Relaxed structures: Fm-3m CaF2(111) on Fm-3m K2PdCl6(111)

3 cells of CaF2(111) on 1 of K2PdCl6(111), with [11-2] along [10-1]; the film is strained by +2.4% and +2.4% in the plane and −2.3% along its normal. The learned potential PET-MAD placed the film on the substrate, for up to three pairs of terminations. DFT then relaxed up to 6 Å on each side of the interface, with the rest of the substrate held and the rest of the film rigid, and the same atoms of each slab alone.

The interface (18 Ca, 24 Cl, 36 F, 8 K and 4 Pd atoms), relaxed in r2SCAN+rVV10:
90
Lattice="6.8025 0 0 -3.4013 5.8911 0 0 0 51.84" pbc="T T F"
Cl 1.654 0.953 6.62
Cl 5.155 0.95 6.623
Cl 3.404 3.986 6.619
K 0.006 3.923 6.826
Pd -3.395 5.889 7.946
Cl 0.002 1.878 9.315
Cl -1.766 4.949 9.316
Cl 1.779 4.946 9.313
K 3.406 1.963 9.399
K 0 0 12.181
Cl 3.401 0.068 12.229
Cl 1.76 2.912 12.229
Cl 5.043 2.912 12.229
Pd 3.401 1.964 13.569
Cl 1.76 1.016 14.91
Cl 5.043 1.016 14.91
Cl 3.401 3.859 14.91
K 0 3.927 14.958
K 3.401 1.964 17.735
Cl 0 2.032 17.783
Cl -1.642 4.875 17.783
Cl 1.642 4.875 17.783
Pd 0 3.927 19.123
K 0 0 20.512
Cl -1.642 2.98 20.464
Cl 1.642 2.98 20.464
Cl 0 5.823 20.464
K 0.009 3.919 23.311
Cl 5.15 0.851 23.359
Cl 1.588 1.002 23.355
Cl 3.497 4.01 23.354
Pd -3.388 5.88 24.745
K 3.414 1.953 25.742
Cl -0.071 1.907 26.06
Cl 1.796 4.843 26.059
Cl -1.679 4.992 26.052
F 3.425 1.941 28.249
F 0.025 3.905 28.424
F -3.376 5.867 28.632
Ca -1.073 1.932 29.145
Ca 2.282 3.94 29.147
Ca -1.133 5.841 29.145
F 4.497 0.018 29.892
F 1.227 1.975 29.892
F 4.556 3.827 29.892
F -1.082 1.927 31.445
F 2.29 3.932 31.446
F -1.132 5.85 31.445
Ca 1.163 1.94 32.19
Ca -2.243 3.9 32.19
Ca 1.157 5.87 32.191
F 3.427 1.939 32.927
F 0.026 3.903 32.937
F -3.375 5.867 32.946
F 1.16 1.939 34.509
F -2.242 3.903 34.509
F 1.16 5.867 34.509
Ca 3.427 1.939 35.251
Ca 0.026 3.903 35.251
Ca -3.376 5.867 35.251
F -1.109 1.938 35.993
F 2.293 3.902 35.993
F -1.109 5.865 35.993
F 3.427 1.939 37.571
F 0.026 3.903 37.571
F -3.375 5.867 37.571
Ca -1.108 1.939 38.313
Ca 2.293 3.903 38.313
Ca -1.108 5.867 38.313
F 1.159 1.938 39.055
F -2.242 3.902 39.055
F 1.159 5.865 39.055
F -1.107 1.937 40.636
F 2.294 3.9 40.636
F -1.107 5.864 40.636
Ca 1.157 1.938 41.381
Ca -2.244 3.901 41.381
Ca 1.157 5.865 41.381
F 3.428 1.935 42.13
F 0.026 3.899 42.13
F -3.375 5.863 42.13
F 1.164 1.935 43.678
F -2.237 3.899 43.678
F 1.164 5.862 43.678
Ca 3.429 1.933 44.434
Ca 0.028 3.897 44.434
Ca -3.374 5.861 44.434
F -1.104 1.935 45.2
F 2.297 3.898 45.2
F -1.104 5.862 45.2

The strained slab of Fm-3m CaF2(111) alone (18 Ca and 36 F atoms), relaxed in r2SCAN+rVV10:
54
Lattice="6.8025 0 0 -3.4013 5.8911 0 0 0 30.24" pbc="T T F"
F 3.434 1.939 6.704
F 0.03 3.901 6.702
F -3.371 5.866 6.705
Ca -1.101 1.937 7.468
Ca 2.297 3.901 7.469
Ca -1.103 5.864 7.47
F 1.164 1.936 8.226
F -2.237 3.901 8.225
F 1.162 5.863 8.226
F -1.104 1.936 9.773
F 2.297 3.9 9.772
F -1.105 5.865 9.775
Ca 1.161 1.936 10.521
Ca -2.241 3.898 10.521
Ca 1.161 5.863 10.521
F 3.429 1.935 11.267
F 0.027 3.899 11.266
F -3.374 5.862 11.266
F 1.16 1.935 12.846
F -2.241 3.899 12.846
F 1.16 5.863 12.846
Ca 3.427 1.935 13.588
Ca 0.026 3.899 13.588
Ca -3.375 5.863 13.588
F -1.108 1.934 14.33
F 2.293 3.898 14.33
F -1.108 5.861 14.33
F 3.427 1.935 15.909
F 0.026 3.899 15.909
F -3.375 5.863 15.909
Ca -1.108 1.935 16.651
Ca 2.293 3.899 16.651
Ca -1.108 5.863 16.651
F 1.159 1.934 17.393
F -2.242 3.898 17.393
F 1.159 5.861 17.393
F -1.107 1.933 18.973
F 2.294 3.897 18.973
F -1.107 5.86 18.973
Ca 1.157 1.934 19.719
Ca -2.244 3.897 19.719
Ca 1.157 5.861 19.719
F 3.428 1.932 20.467
F 0.027 3.895 20.467
F -3.374 5.859 20.467
F 1.164 1.931 22.016
F -2.237 3.895 22.016
F 1.164 5.859 22.016
Ca 3.429 1.929 22.771
Ca 0.028 3.893 22.771
Ca -3.373 5.857 22.771
F -1.104 1.931 23.538
F 2.297 3.894 23.538
F -1.104 5.858 23.538
